Relaxed crystal structures

Sr4Hf3O10 (I4/mmm), relaxed in r2SCAN+rVV10:
{"group": "I4/mmm", "cell": {"a": 4.101, "c": 29.048}, "sites": [["Sr", "4e", 0, 0, 0.2958], ["Sr", "4e", 0, 0, 0.4303], ["Hf", "2a", 0, 0, 0], ["Hf", "4e", 0, 0, 0.1423], ["O", "4c", 0, 0.5, 0], ["O", "4e", 0, 0, 0.0708], ["O", "4e", 0, 0, 0.2133], ["O", "8g", 0, 0.5, 0.1408]]}

Na8(NO3)6(O2) (R-3), relaxed in r2SCAN+rVV10:
{"group": "R-3", "cell": {"a": 12.029, "c": 10.963}, "sites": [["Na", "18f", 0.2159, 0.1688, 0.0678], ["Na", "6c", 0, 0, 0.2685], ["N", "18f", 0.2273, 0.9445, 0.2228], ["O", "6c", 0, 0, 0.0687], ["O", "18f", 0.2952, 0.9243, 0.293], ["O", "18f", 0.2264, 0.0506, 0.232], ["O", "18f", 0.1614, 0.8663, 0.142]]}

Li8(NO3)6(O2) (P21/c), relaxed in r2SCAN+rVV10:
{"group": "P2_1/c", "cell": {"a": 24.455, "b": 4.672, "c": 5.516, "beta": 93.36}, "sites": [["Li", "2a", 0, 0, 0], ["Li", "4e", 0.1453, 0.4978, 0.6943], ["Li", "4e", 0.2905, -0.0022, 0.3867], ["Li", "4e", 0.4328, 0.5093, 0.0605], ["Li", "2b", 0.5, 0, 0], ["N", "4e", 0.0727, -0.0003, 0.5972], ["N", "4e", 0.2181, 0.5007, 0.2913], ["N", "4e", 0.3644, 0.0101, 0.9891], ["O", "4e", 0.0727, 0.2673, 0.5974], ["O", "4e", 0.1117, 0.8657, 0.5144], ["O", "4e", 0.0336, 0.8658, 0.6798], ["O", "4e", 0.218, 0.7684, 0.2919], ["O", "4e", 0.2571, 0.3672, 0.2081], ["O", "4e", 0.179, 0.3665, 0.374], ["O", "4e", 0.362, 0.2776, 0.9857], ["O", "4e", 0.4054, 0.8855, 0.9142], ["O", "4e", 0.3259, 0.8679, 0.0688], ["O", "4e", 0.5063, 0.6064, 0.103]]}

Li8(NO3)6(O2) (C2/c), relaxed in r2SCAN+rVV10:
{"group": "C2/c", "cell": {"a": 36.859, "b": 4.688, "c": 7.268, "beta": 92.23}, "sites": [["Li", "4b", 0, 0.5, 0], ["Li", "4e", 0, 0.9686, 0.25], ["Li", "8f", 0.0641, -0.0033, -0.0193], ["Li", "8f", 0.1394, 0.5002, 0.5886], ["Li", "8f", 0.2131, 0, 0.1972], ["N", "8f", 0.0654, 0.4989, 0.7299], ["N", "8f", 0.1391, 0.0002, 0.3387], ["N", "8f", 0.2131, 0.4999, 0.9464], ["O", "8f", 0.0653, 0.7651, 0.7253], ["O", "8f", 0.045, 0.368, 0.8363], ["O", "8f", 0.0854, 0.361, 0.6271], ["O", "8f", 0.139, 0.2673, 0.3381], ["O", "8f", 0.1192, 0.867, 0.4443], ["O", "8f", 0.1591, 0.8666, 0.2333], ["O", "8f", 0.213, 0.7667, 0.9465], ["O", "8f", 0.1932, 0.3659, 0.0519], ["O", "8f", 0.233, 0.3665, 0.8407], ["O", "8f", 0.0133, 0.8813, -0.0115]]}
